Relaxed structures: MnSi3 on amorphous Al2O3

The learned potential PET-MAD made the oxide and the electrode by melting and quenching. DFT then relaxed the atoms toward forces of 0.1 eV/Å.

A periodic stack of oxide and electrode (Al58Mn23O87Si67), relaxed in r2SCAN:
235
Lattice="10.5 0 0 0 10.5 0 0 0 27.5576" pbc="T T T"
Al 9.832 3.342 0.413
O 1.75 5.983 0.471
O 6.828 5.687 0.555
Al 0.104 6.361 0.661
O 4.137 1.717 1.097
O 1.132 3.218 1.089
O 4.02 4.622 1.058
O 9.006 1.888 1.168
O 6.436 3.199 1.234
O 6.533 0.214 1.309
O 2.372 9.51 1.291
O 9.755 4.942 1.358
Al 4.729 10.427 1.419
Al 9.856 0.335 1.521
Al 7.304 1.733 1.637
Al 7.126 9.017 1.65
Al 4.771 3.186 1.826
Al 2.696 5.519 1.83
O 0.098 7.633 1.939
O 5.33 8.679 1.897
O 0.788 1.023 2.228
Al 6.841 5.867 2.318
Al 1.679 8.303 2.342
O 8.811 9.613 2.325
O 7.622 7.45 2.526
O 2.943 7.128 2.627
Al 1.25 2.864 2.841
Al 2.238 0.357 3.006
O 4.011 0.143 3.14
O 7.701 4.546 3.142
Al 9.426 4.752 3.099
Al 4.586 7.636 3.109
O 2.081 4.574 3.219
O 5.341 6.039 3.23
Al 9.223 7.855 3.167
O 7.302 1.788 3.359
O 5.143 3.378 3.529
O 10.232 3.303 3.696
O 1.417 9.417 3.733
O 9.582 6.213 3.949
O 2.094 1.848 4.069
Al 6.926 3.349 4.229
Al 4.715 4.723 4.642
O 4.597 8.54 4.638
Al 7.755 0.906 4.824
Al 4.698 10.324 4.772
O 9.566 0.595 4.859
O 9.594 8.362 4.851
Al 2.231 5.129 5.007
Al 0.167 9.705 4.989
Al 9.871 2.352 5.149
O 6.321 0.114 5.231
O 3.7 6.139 5.212
O 8.151 2.597 5.448
O 3.295 3.77 5.457
O 6.255 4.486 5.461
Al 9.957 6.658 5.711
Al 2.587 2.204 5.825
O 0.868 5.66 5.797
O 3.438 0.535 5.927
Al 4.579 7.447 6.029
O 0.701 2.377 6.329
O 1.079 9.529 6.477
O 8.734 5.664 6.71
O 6.027 6.915 6.722
Al 6.922 5.476 6.758
O 3.754 8.488 7.213
Al 2.655 10.007 7.206
Si 0.305 8.278 7.598
Si 10.446 2.662 7.915
Si 9.241 4.701 8.141
Si 2.962 2.925 8.594
Si 6.909 3.789 8.567
Si 6.138 1.647 8.786
Si 3.984 8.328 8.935
Si 10.048 9.801 9.238
Si 2.159 0.616 9.406
Si 1.751 8.444 9.519
Si 0.825 3.854 9.72
Si 4.88 4.049 9.659
Si 5.008 10.284 9.69
Si 8.606 7.642 9.802
Mn 10.294 1.479 9.854
Si 1.359 6.181 10.099
Si 8.022 1.079 10.206
Mn 4.098 1.888 10.328
Mn 9.648 5.53 10.309
Si 6.813 8.973 10.432
Si 8.94 3.306 10.526
Si 3.9 6.511 10.451
Mn 2.856 4.497 10.562
Mn 6.624 3.003 10.858
Mn 8.947 9.699 11.227
Mn 1.025 9.857 11.17
Si 7.321 5.23 11.358
Si 10.364 7.749 11.387
Si 2.121 1.473 11.68
Si 5.986 7.205 11.866
Si 5.019 0.892 12.02
Mn 0.422 3.326 11.957
Si 4.626 3.527 12.064
Si 10.198 1.082 12.177
Si 2.14 8.212 12.275
Mn 1.013 5.973 12.409
Si 9.349 5.029 12.633
Mn 3.816 6.753 12.736
Si 7.2 1.81 12.771
Si 2.376 4.151 12.77
Si 7.314 9.305 12.772
Si 10.214 9.343 13.265
Mn 7.116 4.111 13.498
Si 4.066 9.003 13.541
Mn 1.9 10.486 13.598
Si 9.237 2.816 13.656
Mn 5.845 0.183 13.886
Mn 8.68 0.425 13.879
Si 10.218 7.069 13.914
Si 5.541 5.709 14.082
Mn 6.127 7.875 14.15
Mn 4.055 4.102 14.215
Si 1.288 2.413 14.344
Si 5.681 2.507 14.534
Si 2.215 5.76 14.5
Si 7.901 6.259 14.537
Si 3.735 1.002 14.559
Si 7.716 9.205 15.146
Si 0.18 0.332 15.158
Mn 3.863 7.352 15.344
Si 2.369 9.186 15.401
Si 8.077 3.844 15.61
Si 5.22 9.325 15.719
Si 7.613 1.125 15.788
Mn 9.816 2.35 15.824
Si 3.905 2.953 16.234
Mn 1.809 3.889 16.207
Si 9.976 7.019 16.204
Mn 5.96 4.095 16.28
Si 6.031 6.573 16.313
Mn 5.324 1.111 16.424
Si 10.153 4.582 16.514
Si 2.444 6.053 16.92
Si 0.206 9.194 16.873
Mn 8.149 5.82 17.011
Si 8.124 8.136 17.243
Mn 2.397 8.512 17.509
Si 3.868 10.163 17.611
Si 8.828 1.511 17.841
Si 4.316 7.318 17.751
Si 6.573 2.479 17.93
Si 0.394 2.871 18.007
Si 4.624 4.948 18.157
Si 0.688 6.99 18.375
Si 2.826 3.431 18.464
Si 9.14 9.797 18.658
Si 4.512 1.591 18.77
Si 6.848 5.06 18.772
Si 9.629 5.107 18.78
Si 0.874 9.214 19.171
O 2.303 3.753 20.187
O 7.015 4.988 20.551
O 3.58 8.447 20.744
Al 8.788 4.245 20.911
Al 1.439 2.392 21.03
O 6.635 10.056 20.995
Al 2.326 5.208 21.209
O 9.212 8.049 21.245
O 8.161 2.536 21.262
O 6.112 7.601 21.274
Al 5.044 9.149 21.279
O 10.499 3.375 21.433
O 1.415 6.744 21.413
Al 7.621 8.583 21.449
Al 5.712 5.878 21.48
O 0.464 0.943 21.58
Al 7.02 1.194 21.694
O 3.998 5.469 21.676
Al 10.231 6.977 22.08
Al 2.66 7.942 22.09
Al 9.558 1.865 22.202
O 9.413 5.395 22.235
O 2.621 1.756 22.43
O 5.7 1.852 22.525
O 8.438 0.537 22.733
O 4.518 9.807 22.796
Al 1.521 0.398 22.884
O 1.801 4.623 22.874
O 1.62 9.139 22.87
Al 0.059 4.3 23.146
Al 4.181 2.04 23.282
O 6.161 5.756 23.295
O 7.517 8.514 23.263
O 3.247 7.089 23.548
Al 3.293 5.244 23.634
O 10.033 2.693 23.712
O 4.373 3.765 23.79
O 10.466 7.308 23.897
Al 6.523 7.331 24.069
Al 8.221 9.933 24.079
Al 6.005 4.251 24.303
Al 5.068 9.999 24.396
O 0.743 0.2 24.496
O 7.405 3.198 24.464
Al 0.809 8.838 24.474
O 6.714 0.017 24.809
O 4.217 1.05 24.837
O 9.88 4.874 24.805
O 5.208 8.244 24.879
Al 9.397 6.504 25.144
Al 9.198 3.229 25.223
O 9.377 9.141 25.167
Al 7.124 1.638 25.314
O 3.1 5.586 25.387
O 7.563 6.766 25.417
Al 3.603 7.355 25.367
O 8.828 1.323 25.554
O 2.22 8.605 25.773
Al 0.008 0.833 26.023
O 5.691 4.665 26.024
O 0.192 2.705 26.417
Al 4.404 1.597 26.645
O 6.094 2.156 26.585
O 3.356 3.129 26.56
O 1.742 0.831 26.826
O 8.486 3.775 26.849
Al 4.014 4.958 26.755
O 9.857 7.119 26.802
O 4.625 6.84 26.877
Al 6.427 6.97 26.936
Al 9.057 8.743 26.854
Al 2.574 9.805 27.107
Al 1.831 2.566 27.168
O 4.276 10.29 27.153
Al 6.797 3.989 27.251
O 9.994 10.137 27.439
O 7.436 8.426 27.507

A periodic stack of oxide and electrode (Al58Mn23O87Si67), relaxed in r2SCAN:
235
Lattice="10.5 0 0 0 10.5 0 0 0 28.2124" pbc="T T T"
Al 0.478 0.823 0.015
O 3.61 4.634 0.24
Al 2.868 6.356 0.238
O 6.276 3.791 0.279
O 9.053 4.931 0.338
O 4.147 1.676 0.406
O 6.369 6.289 0.446
Al 5.9 2.071 0.464
Al 2.991 2.997 0.652
O 1.862 10.265 0.726
Al 3.679 10.417 0.716
O 1.196 6.414 0.955
Al 1.22 8.429 0.99
Al 7.411 5.005 1.085
Al 5.822 7.98 1.107
O 9.914 8.625 1.272
O 4.143 7.171 1.354
Al 10.242 5.641 1.478
O 10.404 1.52 1.701
O 5.023 9.751 1.717
O 6.293 1.631 2.122
O 2.569 2.894 2.357
O 9.023 6.529 2.392
Al 0.773 2.749 2.646
O 0.391 4.47 2.595
O 6.808 8.019 2.588
O 2.084 8.321 2.6
O 8.232 10.155 2.567
O 7.447 4.445 2.745
Al 6.427 10.347 2.745
Al 8.715 8.382 2.788
Al 3.473 7.193 3.006
Al 9.469 0.857 3.247
Al 6.701 2.918 3.285
O 2.88 5.584 3.31
Al 3.304 3.916 3.667
Al 8.296 5.795 3.885
O 8.081 2.025 3.961
O 0.281 1.936 4.112
O 4.99 3.287 4.059
Al 1.287 8.778 4.086
O 10.334 9.773 4.076
Al 0.991 5.348 4.208
O 4.494 7.67 4.407
O 6.192 9.827 4.392
O 8.44 7.717 4.475
Al 6.405 7.925 4.463
O 6.689 5.974 4.748
O 1.904 3.898 4.803
O 9.741 5.19 4.757
O 1.198 7.116 4.814
O 2.456 9.523 5.121
Al 1.243 2.36 5.594
O 3.192 1.947 5.802
Al 7.929 1.969 5.768
Al 4.831 2.636 5.788
Al 3.74 8.507 5.779
O 8.582 0.367 5.945
Al 10.149 10.179 5.939
O 6.188 1.54 6.005
O 7.986 3.701 6.14
Al 6.264 10.16 6.241
O 1.018 0.693 6.331
Al 6.841 5.06 6.273
Al 8.425 7.72 6.319
O 6.769 8.36 6.27
Al 2.823 0.329 6.516
Al 9.563 4.724 6.523
O 4.475 9.918 6.494
O 10.085 8.486 6.615
O 0.039 3.112 6.694
O 5.294 4.166 6.689
Al 1.007 7.312 6.658
O 8.23 6.05 6.902
O 0.48 5.73 7.008
O 2.704 7.824 7.114
Si 0.139 3.117 8.452
Si 4.917 3.856 8.459
Si 2.936 8.551 8.815
Mn 0.705 5.314 8.905
Si 7.092 10.175 8.921
Si 2.578 0.455 9.007
Si 2.503 3.744 9.034
Si 8.872 1.485 9.059
Si 6.918 3.021 9.475
Si 5.224 8.372 9.587
Si 4.65 5.769 9.781
Si 1.33 7.27 9.956
Mn 0.961 1.805 10.165
Si 9.583 6.274 10.152
Si 8.087 8.39 10.177
Si 7.569 5.063 10.532
Mn 2.573 5.357 10.624
Si 0.962 10.039 10.646
Si 0.466 4.037 10.847
Mn 7.352 1.165 10.867
Si 5.084 2.151 10.971
Mn 6.231 6.885 11.042
Si 5.286 10.279 11.088
Mn 3.154 0.716 11.267
Si 9.617 1.515 11.445
Si 2.653 3.061 11.441
Mn 10.164 8.255 11.39
Si 8.595 9.955 12.107
Si 7.901 3.087 12.206
Si 4.246 6.134 12.18
Si 1.732 6.869 12.26
Mn 7.652 7.746 12.448
Si 2.532 9.345 12.435
Si 5.301 8.184 12.754
Si 6.335 1.233 12.916
Si 6.917 5.536 12.879
Si 9.694 6.719 12.922
Mn 0.378 0.177 12.986
Mn 4.205 2.404 13.113
Si 0.269 4.711 13.092
Mn 2.656 4.83 13.139
Mn 4.592 10.213 13.415
Si 2.601 0.942 13.557
Si 9.778 2.419 13.813
Si 4.978 4.401 13.839
Mn 3.246 7.662 13.841
Mn 9.332 8.707 13.998
Si 6.928 9.417 14.072
Si 1.072 8.74 14.258
Si 7.432 2.684 14.677
Si 7.796 6.977 14.677
Si 2.931 3.213 14.857
Si 4.992 1.414 14.992
Mn 0.744 3.815 15.062
Si 0.966 1.504 15.151
Mn 6.905 4.962 15.172
Si 2.19 5.77 15.279
Si 3.875 9.509 15.464
Si 9.307 4.846 15.69
Si 10.111 7.667 15.942
Mn 10.337 10.171 15.859
Si 8.078 0.427 15.961
Si 4.149 7.195 15.958
Mn 7.924 8.757 16.133
Mn 9.295 2.313 16.264
Mn 1.971 8.116 16.279
Si 5.201 4.165 16.538
Si 6.364 6.84 16.599
Mn 6.336 1.881 16.723
Si 2.009 10.332 16.734
Si 5.948 9.852 16.848
Mn 2.839 4.103 16.977
Si 7.668 3.858 17.142
Mn 0.536 5.89 17.086
Si 0.51 3.582 17.32
Si 3.967 2.131 17.447
Si 2.764 6.388 17.791
Si 10.404 0.957 17.887
Si 9.483 9.198 17.853
Si 9.131 5.873 18.324
Si 7.496 7.77 18.431
Si 8.181 1.885 18.454
Si 0.853 7.79 18.515
Si 4.209 4.722 18.726
Si 2.278 0.867 18.855
Si 5.847 1.199 19.004
Si 2.857 8.985 19.189
Si 5.508 9.212 19.178
Si 8.12 4.068 19.488
Si 5.886 3.478 19.95
O 3.1 8.907 20.957
O 0.045 2.852 21.188
O 6.353 7.053 21.426
Al 4.787 8.147 21.39
O 1.481 5.501 21.455
O 0.33 10.168 21.557
O 5.762 3.745 21.656
Al 10.17 1.32 21.811
O 4.153 6.399 21.908
O 9.37 7.623 21.975
Al 1.855 9.512 22.028
Al 0.348 6.695 22.062
O 8.645 0.536 22.151
Al 0.706 4.032 22.193
Al 5.687 5.511 22.259
Al 7.686 7.279 22.492
Al 2.944 5.356 22.569
Al 9.351 9.441 22.573
O 1.477 7.89 22.719
O 2.295 3.7 22.938
O 4.915 9.296 22.859
O 6.531 1.124 23.056
Al 5.708 2.675 23.239
O 10.396 5.341 23.306
O 7.704 8.84 23.278
O 7.074 5.886 23.448
O 2.25 0.024 23.452
O 10.118 1.786 23.635
Al 6.434 9.979 23.632
Al 8.225 1.552 23.701
O 4.75 4.451 23.681
O 4.281 1.683 23.932
O 7.282 3.183 24.109
O 10.27 9.598 24.109
Al 3.933 10.241 24.092
Al 3.019 2.803 24.254
O 2.881 6.084 24.253
Al 2.048 7.603 24.328
Al 0.733 0.638 24.561
Al 7.184 4.789 24.823
Al 10.308 5.742 25.022
O 1.691 2.04 25.127
O 3.129 8.756 25.064
O 8.073 0.542 25.163
Al 4.151 5.245 25.241
O 0.58 7.315 25.248
O 5.505 9.976 25.183
O 8.682 5.277 25.643
Al 10.301 8.933 25.738
O 3.191 3.843 25.764
O 5.818 4.988 25.992
Al 1.605 3.264 26.349
O 0.511 4.64 26.279
O 0.649 10.445 26.311
Al 8.317 1.198 26.734
Al 3.503 8.285 26.685
O 9.17 2.652 26.831
O 4.027 6.513 26.826
O 9.162 8.234 26.77
Al 5.982 10.016 26.875
Al 9.373 4.297 26.954
O 6.611 1.105 27.401
O 4.341 9.608 27.461
Al 5.294 5.197 27.707
O 2.211 7.968 27.77
O 1.544 2.485 27.935
O 9.212 0.268 27.95
O 6.88 8.957 28.083
Al 8.721 9.091 28.166

A periodic stack of oxide and electrode (Al58Mn23O87Si67), relaxed in r2SCAN:
235
Lattice="10.5 0 0 0 10.5 0 0 0 27.9428" pbc="T T T"
O 7.331 3.61 0.103
O 4.444 4.89 0.101
O 0.161 6.839 0.217
O 6.413 9.829 0.274
Al 5.643 3.615 0.454
O 0.872 1.035 0.584
Al 1.185 2.836 0.656
Al 6.283 8.199 0.753
O 8 7.594 0.916
Al 6.241 0.828 1.026
Al 2.931 4.763 1.044
Al 8.468 3.025 1.268
O 1.011 8.891 1.405
O 2.763 3.034 1.544
O 10.222 3.319 1.543
O 7.918 1.3 1.578
Al 0.809 7.196 1.991
Al 1.254 10.486 2.023
O 2.238 5.993 2.102
O 4.938 8.416 2.143
O 5.361 3.54 2.245
O 5.203 0.876 2.495
O 9.8 6.224 2.548
O 6.553 6.263 2.574
O 2.76 0.518 2.734
Al 3.935 2.269 2.673
O 8.19 3.986 2.688
Al 8.235 7.142 2.681
Al 8.55 0.185 2.825
Al 4.207 9.952 2.886
O 10.317 0.174 3.035
O 7.934 9.037 3.035
Al 6.593 4.527 3.123
Al 9.932 4.492 3.14
Al 5.282 7.174 3.398
O 1.161 4.32 3.869
O 1.195 7.406 3.894
Al 2.181 5.874 3.985
O 4.033 6.186 4.134
O 3.423 3.005 4.227
O 8.348 0.826 4.462
O 8.298 7.056 4.532
O 6.008 8.05 4.69
O 4.046 9.731 4.651
Al 10.235 0.207 4.839
O 6.579 4.665 4.799
O 9.314 4.414 4.903
Al 7.71 8.75 4.854
O 0.207 1.884 5.115
Al 1.665 2.983 5.087
Al 0.349 8.103 5.302
O 9.422 9.179 5.352
O 1.252 9.749 5.462
Al 8.754 5.871 5.688
Al 7.263 1.076 5.822
O 5.835 2.074 5.797
Al 4.223 2.675 5.793
Al 2.827 10.443 5.787
O 2.408 5.757 5.898
Al 4.182 5.824 5.914
Al 9.714 3.089 5.99
Al 5.159 8.958 5.957
O 2.773 1.689 6.107
O 6.771 9.877 6.067
O 10.339 6.628 6.231
Al 6.659 3.781 6.271
O 8.125 2.534 6.548
O 4.756 4.238 6.465
O 0.769 3.773 6.571
O 4.808 7.245 6.825
O 7.702 5.252 7.048
Al 1.036 5.477 7.031
O 3.929 9.788 7.055
Si 7.258 5.864 8.619
Si 5.122 6.957 8.556
Si 3.596 9.678 8.722
Si 4.304 4.717 9.112
Si 1.662 8.418 9.133
Si 0.622 6.147 9.355
Si 8.54 9.613 9.401
Si 2.228 1.928 9.575
Si 5.164 2.576 9.589
Si 8.928 7.27 9.564
Si 6.976 4.007 10.07
Si 6.321 0.165 10.171
Mn 4.085 0.654 10.323
Mn 4.719 8.407 10.309
Si 2.589 4.275 10.502
Si 9.482 4.216 10.576
Si 0.12 9.592 10.591
Si 2.589 7.327 11.124
Si 6.781 8.223 11.085
Si 7.914 1.701 11.381
Mn 4.947 4.272 11.433
Si 5.002 6.488 11.367
Si 0.734 3.011 11.453
Si 1.585 0.7 11.585
Mn 1.088 5.565 11.581
Si 3.615 2.415 11.726
Mn 8.878 8.426 11.704
Si 4.9 9.827 12.144
Mn 5.711 1.592 12.166
Mn 7.57 3.755 12.326
Si 9.226 5.853 12.32
Si 0.421 7.641 12.309
Si 9.52 0.428 12.523
Si 3.171 5.384 12.795
Si 2.454 8.937 12.887
Si 6.566 5.711 12.994
Mn 3.282 0.594 13.208
Si 7.62 9.518 13.219
Si 5.538 3.536 13.427
Mn 0.666 1.911 13.549
Si 1.105 4.252 13.562
Si 9.276 3.268 13.697
Si 7.253 1.741 13.824
Si 8.946 7.64 14.082
Mn 5.831 10.388 14.2
Si 1.408 0.044 14.547
Mn 8.498 5.354 14.523
Si 3.031 7.281 14.527
Si 0.636 8.293 14.667
Si 2.61 2.569 14.828
Mn 4.972 1.988 14.95
Si 5.229 8.31 14.946
Mn 2.473 5.132 15.113
Si 9.652 1.067 15.178
Si 6.63 6.286 15.359
Si 3.817 10.319 15.364
Si 4.446 4.202 15.452
Si 0.194 5.543 15.502
Si 7.363 3.633 15.839
Si 7.338 9.457 15.82
Mn 7.545 1.282 16.047
Mn 9.688 3.258 15.968
Mn 1.211 1.369 16.425
Mn 1.506 7.295 16.514
Mn 3.559 8.292 16.583
Si 1.333 3.697 16.831
Si 1.774 9.616 16.831
Mn 5.483 0.042 16.937
Si 8.827 5.251 16.916
Mn 6.142 7.788 16.995
Si 3.736 1.617 17.057
Mn 5.554 3.147 17.172
Si 5.193 5.65 17.342
Si 2.844 5.594 17.456
Si 9.332 1.582 17.584
Si 8.237 7.526 17.572
Si 10.437 8.302 17.924
Mn 8.076 3.501 18.243
Si 0.612 5.986 18.295
Si 6.684 1.51 18.375
Si 4.655 8.82 18.43
Si 0.379 0.157 18.606
Si 1.917 1.975 18.651
Si 3.884 3.548 18.705
Mn 1.741 4.197 19.122
Si 6.077 4.358 19.228
Si 6.437 6.915 19.164
Si 8.873 5.727 19.305
Si 4.881 0.358 19.476
Si 10.034 3.374 19.468
Al 7.686 3.48 20.942
O 3.744 7.286 20.888
O 9.347 2.7 20.982
O 5.513 10.033 21.05
O 2.111 4.575 21.153
Al 2.486 6.249 21.395
O 0.955 7.152 21.529
Al 4.377 8.705 21.633
O 1.197 1.859 21.82
Al 9.246 6.209 21.835
O 2.846 9.709 21.885
O 8.3 0.319 22.025
Al 6.59 0.569 22.002
Al 9.958 1.323 22.012
O 6.541 2.401 22.018
O 7.879 4.93 22.047
Al 1.314 8.785 22.033
O 0.078 10.018 21.958
O 8.588 7.762 22.214
O 3.6 2.25 22.266
Al 2.085 3.305 22.279
Al 2.485 0.821 22.473
Al 9.053 9.327 22.636
Al 5.057 3.094 22.704
O 5.224 4.831 22.904
O 2.748 6.174 23.233
O 4.824 8.128 23.28
O 10.096 5.737 23.402
Al 6.926 5.07 23.517
O 5.944 0.139 23.585
O 9.857 1.997 23.683
Al 4.454 6.324 23.85
Al 1.123 6.624 23.834
O 1.195 8.397 23.784
O 1.794 0.636 24.101
O 2.042 3.384 24.098
O 9.418 9.608 24.372
O 5.042 2.757 24.516
O 6.267 6.343 24.545
O 8.01 4.212 24.641
Al 5.248 9.193 24.718
Al 0.722 9.834 24.76
Al 5.93 1.282 24.92
Al 0.848 2.138 24.855
Al 8.784 2.626 24.94
Al 9.637 5.191 25.112
Al 3.472 3.512 25.223
O 3.983 5.242 25.405
O 6.952 8.89 25.443
O 7.662 1.275 25.469
O 0.761 6.04 25.504
O 4.817 0.22 25.729
O 10.17 3.489 25.69
O 4.176 8.066 25.744
Al 8.335 10.023 25.696
O 0.106 0.833 25.93
Al 7.007 7.164 25.874
O 8.666 6.608 26.162
O 1.354 9.164 26.331
O 2.916 2.319 26.403
Al 4.355 6.309 26.8
Al 2.946 8.68 26.914
Al 3.912 0.991 27.043
Al 1.293 6.032 27.136
O 9.281 9.383 27.138
O 5.93 7.03 27.329
Al 0.377 10.283 27.334
O 2.801 6.936 27.463
Al 9.217 7.607 27.592
O 1.62 4.435 27.8
O 5.216 1.913 27.939
O 3.33 10.084 27.875

A periodic stack of oxide and electrode (Al58Mn23O87Si67), relaxed in r2SCAN:
235
Lattice="10.5 0 0 0 10.5 0 0 0 28.4767" pbc="T T T"
O 2.24 1.352 0.022
O 5.256 0.089 0.283
O 7.444 1.891 0.291
Al 9.351 5.417 0.3
O 5.797 7.744 0.357
Al 2.251 5.68 0.535
Al 4.568 9.008 0.599
Al 6.971 0.242 0.651
O 8.966 3.745 0.667
Al 9.802 9.808 0.836
O 0.533 5.322 0.908
O 4.722 2.654 1.003
O 8.319 6.559 0.967
O 10.086 1.055 1.158
Al 6.354 3.31 1.185
O 2.46 7.321 1.216
Al 1.396 0.909 1.514
O 1.21 9.614 1.547
Al 6.769 6.697 1.626
Al 9.104 2.44 1.801
O 5.865 5.083 1.854
O 2.64 4.805 2.149
O 9.345 9.033 2.298
O 4.009 9.272 2.257
O 6.751 10.118 2.341
O 7.472 2.656 2.647
Al 0.839 4.62 2.585
O 2.383 1.577 2.793
O 0.108 2.966 2.753
Al 4.311 5.084 2.8
Al 3.024 7.881 2.803
O 6.998 7.578 3.178
O 4.313 6.781 3.314
Al 0.308 9.121 3.34
Al 5.215 10.059 3.327
Al 7.961 9.169 3.43
O 5.089 1.266 3.796
Al 3.649 2.35 3.771
O 0.421 0.28 3.944
O 1.698 8.13 3.932
O 0.178 5.351 3.955
Al 6.846 1.807 4.092
Al 0.894 1.992 4.098
O 4.517 3.899 4.082
O 7.945 0.432 4.435
Al 5.707 7.37 4.417
O 9.406 8.913 4.631
O 5.342 9.027 4.671
O 2.283 2.8 4.898
Al 9.571 0.266 5.215
O 10.103 2 5.43
O 6.645 2.938 5.415
O 5.912 5.991 5.447
O 2.59 5.832 5.495
Al 10.235 5.376 5.617
Al 1.824 7.362 5.63
Al 5.375 4.305 5.784
Al 2.385 4.218 6.018
O 8.613 4.949 6.129
O 0.136 7.032 6.126
Al 9.38 8.275 6.336
O 7.77 7.703 6.356
O 0.69 4.174 6.616
Al 7.688 3.539 6.698
O 2.439 8.595 6.672
O 3.941 3.78 6.816
Al 7.27 6.119 6.833
O 9.953 9.951 6.81
Al 10.374 2.652 7.05
O 6.423 4.558 7.323
O 8.691 2.475 7.664
O 0.94 1.565 7.89
Si 3.101 8.82 8.156
Si 5.257 9.802 8.229
Al 0.452 10.27 8.312
Si 4.046 3.211 8.483
Si 5.599 1.484 8.937
Si 1.854 2.363 9.231
Si 3.53 6.62 9.192
Si 8.387 6.545 9.273
Si 7.857 2.324 9.352
Si 10.349 7.771 9.363
Si 2.73 0.175 9.874
Si 6.477 8.964 9.973
Si 1.604 5.6 10.137
Si 9.091 4.265 10.188
Si 9.376 10.47 10.239
Si 4.986 4.51 10.402
Mn 4.867 10.478 10.732
Si 3.707 8.495 10.834
Mn 0.717 3.513 10.908
Mn 8.392 8.352 10.956
Si 0.855 1.176 11.255
Mn 8.656 1.873 11.42
Mn 10.286 6.289 11.376
Si 0.477 8.573 11.47
Si 4.559 2.045 11.577
Si 6.728 3.287 11.582
Si 2.911 3.818 11.565
Mn 3.983 6.249 11.624
Si 7.427 10.404 11.664
Si 8.011 6.223 11.813
Si 5.988 7.589 12.018
Mn 2.243 9.946 12.063
Mn 8.718 4.17 12.454
Si 1.755 6.149 12.559
Mn 9.897 10.286 12.648
Mn 6.168 5.393 12.802
Mn 6.327 1.379 12.942
Si 10.397 2.557 12.926
Si 4.892 9.947 13.039
Si 3.089 7.956 13.073
Si 9.043 8.102 13.183
Si 10.399 5.064 13.46
Si 2.695 1.185 13.632
Si 3.622 5.009 13.594
Mn 0.812 7.956 13.711
Si 4.633 2.767 14.127
Si 7.071 3.544 14.072
Si 8.095 10.421 14.13
Mn 5.078 7.758 14.234
Si 7.304 6.866 14.408
Mn 8.745 2.077 14.456
Si 0.824 10.112 14.468
Mn 3.105 9.642 14.586
Si 1.36 3.098 14.809
Mn 5.488 5.123 14.91
Mn 1.533 5.446 14.938
Si 6.264 1.252 15.238
Si 10.033 6.681 15.303
Si 5.197 9.703 15.539
Si 3.614 6.429 15.57
Mn 3.086 1.892 15.826
Si 1.77 7.956 15.873
Mn 5.536 3.204 16.229
Si 3.172 4.165 16.272
Si 10.207 2.26 16.367
Si 5.993 7.259 16.392
Si 8.235 9.259 16.431
Si 7.79 2.726 16.471
Si 10.43 10.225 16.657
Si 2.668 10.303 16.678
Mn 8.284 6.874 16.804
Si 6.785 5.081 16.901
Mn 4.009 8.32 16.898
Si 0.593 4.646 17.047
Mn 4.505 5.536 17.572
Si 10.055 7.905 17.656
Si 4.44 1.806 17.774
Si 2.046 2.337 17.895
Mn 1.481 8.922 18.017
Si 5.085 10.133 18.203
Si 9.136 5.283 18.337
Si 2.722 6.928 18.333
Si 7.423 10.145 18.52
Si 5.576 3.668 18.643
Si 2.391 4.572 18.693
Si 0.715 0.53 18.788
Si 8.032 3.14 18.823
Si 7.511 7.85 18.843
Si 5.137 7.234 18.963
Si 3.51 8.928 19.439
Si 9.003 1.069 19.674
O 9.559 5.832 20.041
Al 9.251 7.613 20.522
Al 10.418 4.805 21.204
O 10.459 8.65 21.317
O 0.587 3.15 21.358
O 9.119 0.831 21.483
O 3.776 3.94 21.595
O 1.067 5.918 21.823
Al 2.35 2.986 21.932
O 2.381 1.261 22.036
O 6.446 5.787 22.084
O 8.254 8.081 22.081
Al 9.731 2.373 22.224
O 8.898 4.008 22.198
Al 4.884 4.951 22.386
Al 9.13 9.651 22.479
Al 1.143 8.406 22.607
O 2.804 9.093 22.802
Al 7.485 4.647 23.028
Al 7.06 7.213 22.979
O 3.867 6.302 23.071
Al 2.141 5.694 23.177
Al 3.218 0.429 23.252
O 6.011 3.756 23.51
O 1.967 3.918 23.479
O 0.101 9.582 23.549
Al 4.025 8.062 23.707
O 5.85 8.258 23.652
O 7.901 10.2 23.789
O 1.385 7.171 23.938
O 9.703 2.093 23.986
O 3.709 2.056 24.146
O 7.887 6.022 24.157
O 4.417 10.133 24.328
Al 6.226 9.906 24.557
Al 5.344 2.521 24.676
Al 8.447 1.078 25.01
Al 2.839 3.531 24.993
O 6.586 1.303 25.061
O 10.321 5.07 25.186
Al 10.301 3.261 25.295
Al 0.259 9.42 25.252
O 2.538 5.37 25.366
O 3.533 7.979 25.439
Al 0.993 6.429 25.536
Al 8.829 6.211 25.695
O 10.132 7.692 25.729
O 1.748 10.189 25.847
O 1.444 2.681 25.91
O 4.515 3.605 25.875
O 9.342 10.252 25.955
Al 3.878 9.658 26.124
O 8.895 2.545 26.218
O 5.743 9.244 26.271
O 5.251 6.281 26.515
Al 3.417 6.501 26.463
O 7.845 7.553 26.552
O 3.852 0.963 26.702
Al 2.082 1.206 26.691
Al 6.181 7.69 27.017
Al 8.976 8.836 27.022
O 8.789 5.11 27.117
Al 5.051 4.633 27.204
O 1.746 6.887 27.251
Al 8.122 3.343 27.596
O 6.487 4.008 27.922
O 3.545 5.215 27.934
O 3.297 9.031 27.856
O 0.016 8.845 27.996
Al 4.112 1.415 28.432
Al 1.694 8.392 28.431
O 8.206 9.73 28.399
